Relaxed crystal structures

Li2Ba2CeO5 (C2/m), relaxed in r2SCAN:
{"group": "C2/m", "cell": {"a": 11.679, "b": 3.605, "c": 8.012, "beta": 116.82}, "sites": [["Li", "4i", 0.4412, 0, 0.6779], ["Ba", "4i", 0.1744, 0, 0.7002], ["Ce", "2a", 0, 0, 0], ["O", "2d", 0, 0.5, 0.5], ["O", "4i", 0.1368, 0, 0.2962], ["O", "4i", 0.403, 0, 0.0675]]}

BaCeF6 (R-3), relaxed in r2SCAN:
{"group": "R-3", "cell": {"a": 7.402, "c": 7.723}, "sites": [["Ce", "3a", 0, 0, 0], ["Ba", "3b", 0, 0, 0.5], ["F", "18f", 0.1914, 0.2388, 0.188]]}

BaCeCl6 (R-3), relaxed in r2SCAN:
{"group": "R-3", "cell": {"a": 6.888, "c": 19.7}, "sites": [["Ce", "3a", 0, 0, 0], ["Ba", "3b", 0, 0, 0.5], ["Cl", "18f", 0.3266, 0.2938, 0.0774]]}

Cs2BaCeO4 (C2/m), relaxed in r2SCAN:
{"group": "C2/m", "cell": {"a": 13.872, "b": 3.745, "c": 6.713, "beta": 100.18}, "sites": [["Ce", "2a", 0, 0, 0], ["Ba", "2d", 0, 0.5, 0.5], ["Cs", "4i", 0.253, 0, 0.7524], ["O", "4i", 0.0876, 0, 0.307], ["O", "4i", 0.5853, 0, 0.8984]]}

Rb2BaCeO4 (C2/m), relaxed in r2SCAN:
{"group": "C2/m", "cell": {"a": 13.162, "b": 3.709, "c": 6.654, "beta": 100.49}, "sites": [["Ce", "2a", 0, 0, 0], ["Ba", "2d", 0, 0.5, 0.5], ["Rb", "4i", 0.251, 0, 0.7554], ["O", "4i", 0.0943, 0, 0.3094], ["O", "4i", 0.5901, 0, 0.8967]]}

BaCeAg2O4 (C2/m), relaxed in r2SCAN:
{"group": "C2/m", "cell": {"a": 12.568, "b": 3.75, "c": 6.85, "beta": 99.59}, "sites": [["Ce", "2a", 0, 0, 0], ["Ba", "2d", 0, 0.5, 0.5], ["Ag", "4i", 0.2504, 0, 0.8159], ["O", "4i", 0.0861, 0, 0.7488], ["O", "4i", 0.5854, 0, 0.1596]]}

BaCeCl3F3 (P-6), relaxed in r2SCAN:
{"group": "P-6", "cell": {"a": 7.1, "c": 3.828}, "sites": [["Ce", "1c", "1/3", "2/3", 0], ["Ba", "1f", "2/3", "1/3", 0.5], ["Cl", "3j", 0.2989, 0.2645, 0], ["F", "3k", 0.5235, 0.6371, 0.5]]}

Ba2CeZrO6 (C2/m), relaxed in r2SCAN:
{"group": "I2/m", "cell": {"a": 6.129, "b": 6.084, "c": 8.583, "beta": 90.18}, "sites": [["Ce", "2a", 0, 0, 0], ["Zr", "2c", 0, 0, 0.5], ["Ba", "4i", 0.5043, 0, 0.2493], ["O", "4i", 0.0617, 0, 0.2582], ["O", "8j", 0.259, 0.2569, 0.9669]]}

Cs2BaCeO4 (I-4), relaxed in r2SCAN:
{"group": "I-4", "cell": {"a": 6.766, "c": 9.213}, "sites": [["Ce", "2a", 0, 0, 0], ["Ba", "2c", 0, 0.5, 0.25], ["Cs", "2b", 0, 0, 0.5], ["Cs", "2d", 0, 0.5, 0.75], ["O", "8g", 0.1636, 0.2182, 0.1137]]}

Cs2Ba2CeO5 (C2), relaxed in r2SCAN:
{"group": "I2", "cell": {"a": 9.174, "b": 5.5, "c": 8.935, "beta": 97.1}, "sites": [["Ce", "2a", 0, 0.08, 0], ["O", "2a", 0, 0.4792, 0], ["O", "4c", 0.24, 0.0558, 0.1079], ["O", "4c", 0.9524, 1.0439, 0.2329], ["Ba", "4c", 0.2132, 0.0577, 0.3873], ["Cs", "4c", 0.3903, 0.0494, 0.8086]]}

Rb2Ba2CeO5 (C2), relaxed in r2SCAN:
{"group": "I2", "cell": {"a": 8.903, "b": 5.524, "c": 8.26, "beta": 92.43}, "sites": [["Ce", "2a", 0, 0.08, 0], ["O", "2a", 0, 0.4763, 0], ["O", "4c", 0.2393, 0.0504, 0.0999], ["O", "4c", 0.9382, 0.0487, 0.2589], ["Ba", "4c", 0.2058, 0.0573, 0.4093], ["Rb", "4c", 0.3976, 0.0547, 0.8093]]}
